Relaxed structures: Fd-3m MgAl2O4(110) on Cmc21 BaMgF4(010)

1 cell of MgAl2O4(110) on 2 of BaMgF4(010), with [1-10] along [001]; the film is strained by +1.9% and +1.1% in the plane and −0.8% along its normal. The learned potential PET-MAD placed the film on the substrate, for up to three pairs of terminations. DFT then relaxed up to 6 Å on each side of the interface, with the rest of the substrate held and the rest of the film rigid, and the same atoms of each slab alone.

The interface (28 Al, 12 Ba, 48 F, 26 Mg and 56 O atoms), relaxed in r2SCAN+rVV10:
170
Lattice="0 5.7646 0 -8.217 0 0 0 0 56" pbc="T T F"
F -6.163 4.315 7.411
F -2.054 4.315 7.411
F -6.163 1.431 7.786
F -2.054 1.431 7.786
Ba -4.111 2.891 8.275
Ba -0.003 2.891 8.275
Mg -6.162 5.606 8.852
Mg -2.054 5.606 8.852
F -4.109 5.572 9.022
F 0 5.572 9.022
F -6.163 3.886 9.932
F -2.055 3.886 9.932
F -6.163 0.961 10.484
F -2.054 0.961 10.484
F -8.216 2.664 11.313
F -4.108 2.664 11.313
Mg -6.161 2.69 11.456
Mg -2.053 2.69 11.456
Ba -4.109 5.752 12.284
Ba 0 5.752 12.284
F -6.163 4.199 12.642
F -2.054 4.199 12.642
F -6.163 1.515 13.01
F -2.054 1.515 13.01
F -4.109 4.397 14.532
F 0 4.397 14.532
F -4.109 1.317 14.9
F 0 1.317 14.9
Ba -6.163 2.869 15.259
Ba -2.054 2.869 15.259
Mg -4.109 5.569 16.085
Mg 0 5.569 16.085
F -6.163 5.54 16.209
F -2.054 5.54 16.209
F -4.109 3.819 17.015
F 0 3.819 17.015
F -4.109 0.937 17.65
F 0 0.937 17.65
F -6.163 2.657 18.456
F -2.054 2.657 18.456
Mg -4.109 2.687 18.58
Mg 0 2.687 18.58
Ba -6.163 5.752 19.406
Ba -2.054 5.752 19.406
F -4.109 4.199 19.764
F 0 4.199 19.764
F -4.109 1.515 20.133
F 0 1.515 20.133
F -6.163 4.397 21.654
F -2.054 4.397 21.654
F -6.163 1.317 22.023
F -2.054 1.317 22.023
Ba -4.107 2.862 22.402
Ba -0.003 2.858 22.402
Mg -6.182 5.582 23.209
Mg -2.035 5.57 23.193
F -8.216 5.54 23.294
F -4.11 5.549 23.309
F -6.176 3.871 24.206
F -2.044 3.859 24.211
F -2.02 1.01 24.702
F -6.197 0.99 24.769
F -4.126 2.711 25.574
F -8.199 2.631 25.696
Mg -6.166 2.716 25.783
Mg -2.061 2.657 25.82
Ba -4.04 5.572 26.245
Ba -0.093 5.735 26.507
F -2.026 4.196 26.91
F -6.219 4.233 26.989
F -2.175 1.365 27.244
F -5.943 1.451 27.288
O -4.307 5.746 28.782
O -7.785 0.793 28.956
Al -5.902 0.776 28.975
Mg -2.796 0.786 29.876
Mg -4.829 3.996 29.996
O -5.955 2.224 30.059
O -1.616 2.348 30.169
O -1.563 5.106 30.209
Al -8.059 2.174 30.252
O -6.191 5.312 30.33
Al -8.04 5.323 30.385
O -8.016 3.709 31.272
Al -1.835 3.728 31.385
O -7.775 0.95 31.561
Al -5.838 0.916 31.62
O -3.946 0.897 31.626
O -3.725 3.788 31.6
O -5.727 2.213 32.943
Al -3.802 2.353 32.913
O -1.911 2.522 32.928
Mg -6.879 3.789 32.91
O -1.894 5.053 32.931
Al -3.791 5.231 32.921
Mg -0.849 0.915 33.008
O -5.734 5.383 32.976
O -3.935 0.915 34.197
O -3.694 3.796 34.197
Al -5.868 0.913 34.341
Al -1.76 3.796 34.341
O -7.802 0.913 34.485
O -8.043 3.796 34.485
Mg -2.769 0.911 35.754
O -5.994 2.201 35.754
Al -7.924 2.355 35.755
O -1.637 2.507 35.753
Mg -4.859 3.797 35.755
O -1.632 5.081 35.754
Al -7.923 5.237 35.754
O -5.996 5.393 35.755
O -7.803 0.913 37.024
O -8.044 3.797 37.024
Al -5.869 0.913 37.168
Al -1.76 3.795 37.167
O -3.935 0.914 37.311
O -3.694 3.796 37.312
Mg -0.751 0.915 38.582
O -5.741 2.199 38.581
Al -3.815 2.354 38.581
O -1.887 2.51 38.581
Mg -6.878 3.794 38.581
O -1.885 5.083 38.58
Al -3.816 5.237 38.581
O -5.745 5.39 38.58
O -3.935 0.915 39.851
O -3.694 3.796 39.85
Al -5.868 0.913 39.994
Al -1.76 3.796 39.995
O -7.802 0.913 40.138
O -8.043 3.796 40.138
Mg -2.769 0.911 41.408
O -5.994 2.201 41.407
Al -7.924 2.355 41.408
O -1.637 2.507 41.407
Mg -4.859 3.797 41.408
O -1.632 5.081 41.407
Al -7.923 5.237 41.407
O -5.996 5.393 41.408
O -7.803 0.913 42.677
O -8.044 3.797 42.677
Al -5.869 0.913 42.821
Al -1.76 3.795 42.821
O -3.935 0.914 42.965
O -3.694 3.796 42.965
Mg -0.835 0.913 44.181
O -5.733 2.216 44.201
Al -3.784 2.353 44.236
O -1.894 2.529 44.224
O -1.895 5.064 44.224
Al -3.784 5.239 44.236
O -5.733 5.374 44.204
Mg -6.901 3.795 44.251
Al -5.842 0.913 45.528
O -3.954 0.915 45.53
O -3.7 3.796 45.536
O -7.757 0.91 45.623
Al -1.811 3.8 45.783
O -8.009 3.801 45.917
Al -8.038 2.219 46.89
Al -8.038 5.377 46.898
O -6.088 2.274 46.96
O -1.589 2.409 46.971
Mg -4.913 3.789 46.999
O -1.591 5.189 46.976
O -6.074 5.32 46.981
Mg -2.824 0.921 47.309
O -7.724 0.918 48.239
Al -5.904 0.925 48.166
O -4.283 0.963 48.626

The strained slab of Fd-3m MgAl2O4(110) alone (28 Al, 14 Mg and 56 O atoms), relaxed in r2SCAN+rVV10:
98
Lattice="0 5.7646 0 -8.217 0 0 0 0 33.6" pbc="T T F"
O -4.346 0.066 6.849
O -7.713 0.853 7.042
Al -5.903 0.748 7.171
Mg -2.853 0.793 8.016
Mg -4.798 4.017 8.094
O -5.91 2.257 8.154
O -1.647 2.359 8.248
Al -8.082 2.189 8.32
O -1.585 5.14 8.325
Al -8.056 5.35 8.444
O -6.191 5.297 8.486
O -8.037 3.723 9.344
Al -1.836 3.745 9.486
O -7.784 0.975 9.647
O -3.725 3.807 9.716
Al -5.855 0.929 9.757
O -3.961 0.906 9.754
Al -3.807 2.369 11.027
O -1.914 2.535 11.032
Mg -6.901 3.808 10.999
O -1.896 5.068 11.048
Al -3.795 5.243 11.041
Mg -0.847 0.928 11.11
O -5.739 2.232 11.059
O -5.747 5.397 11.102
O -3.941 0.929 12.311
O -3.699 3.81 12.311
Al -5.874 0.927 12.454
Al -1.766 3.81 12.455
O -7.808 0.928 12.599
O -8.049 3.811 12.598
Mg -2.775 0.926 13.868
O -5.999 2.215 13.867
Al -7.929 2.369 13.868
O -1.642 2.522 13.867
Mg -4.865 3.811 13.869
O -1.638 5.095 13.867
Al -7.928 5.251 13.868
O -6.001 5.407 13.868
O -7.808 0.928 15.137
O -8.049 3.812 15.138
Al -5.874 0.927 15.282
Al -1.765 3.809 15.281
O -3.94 0.928 15.425
O -3.699 3.81 15.425
Mg -0.756 0.929 16.695
O -5.746 2.213 16.694
Al -3.82 2.369 16.694
O -1.893 2.525 16.695
Mg -6.883 3.808 16.695
O -1.891 5.098 16.694
Al -3.821 5.251 16.695
O -5.75 5.404 16.694
O -3.941 0.929 17.964
O -3.699 3.81 17.964
Al -5.874 0.927 18.108
Al -1.766 3.81 18.108
O -7.808 0.928 18.252
O -8.049 3.811 18.252
Mg -2.775 0.926 19.521
O -5.999 2.215 19.52
Al -7.929 2.369 19.521
O -1.642 2.522 19.52
Mg -4.865 3.811 19.522
O -1.638 5.095 19.521
Al -7.928 5.251 19.521
O -6.001 5.407 19.521
O -7.808 0.928 20.791
O -8.049 3.812 20.791
Al -5.874 0.927 20.935
Al -1.765 3.809 20.934
O -3.94 0.928 21.078
O -3.699 3.81 21.078
Mg -0.841 0.928 22.294
O -5.738 2.231 22.314
Al -3.789 2.367 22.349
O -1.899 2.544 22.337
O -1.9 5.078 22.338
Al -3.79 5.253 22.35
O -5.738 5.388 22.317
Mg -6.906 3.809 22.365
Al -5.847 0.927 23.642
O -3.959 0.929 23.643
O -3.706 3.811 23.649
O -7.762 0.925 23.737
Al -1.816 3.814 23.897
O -8.014 3.816 24.031
Al -8.043 2.233 25.003
Al -8.043 5.391 25.012
O -6.093 2.288 25.074
O -1.594 2.423 25.084
Mg -4.918 3.804 25.112
O -1.596 5.204 25.089
O -6.079 5.335 25.094
Mg -2.829 0.935 25.423
Al -5.909 0.939 26.279
O -7.729 0.932 26.352
O -4.288 0.977 26.739
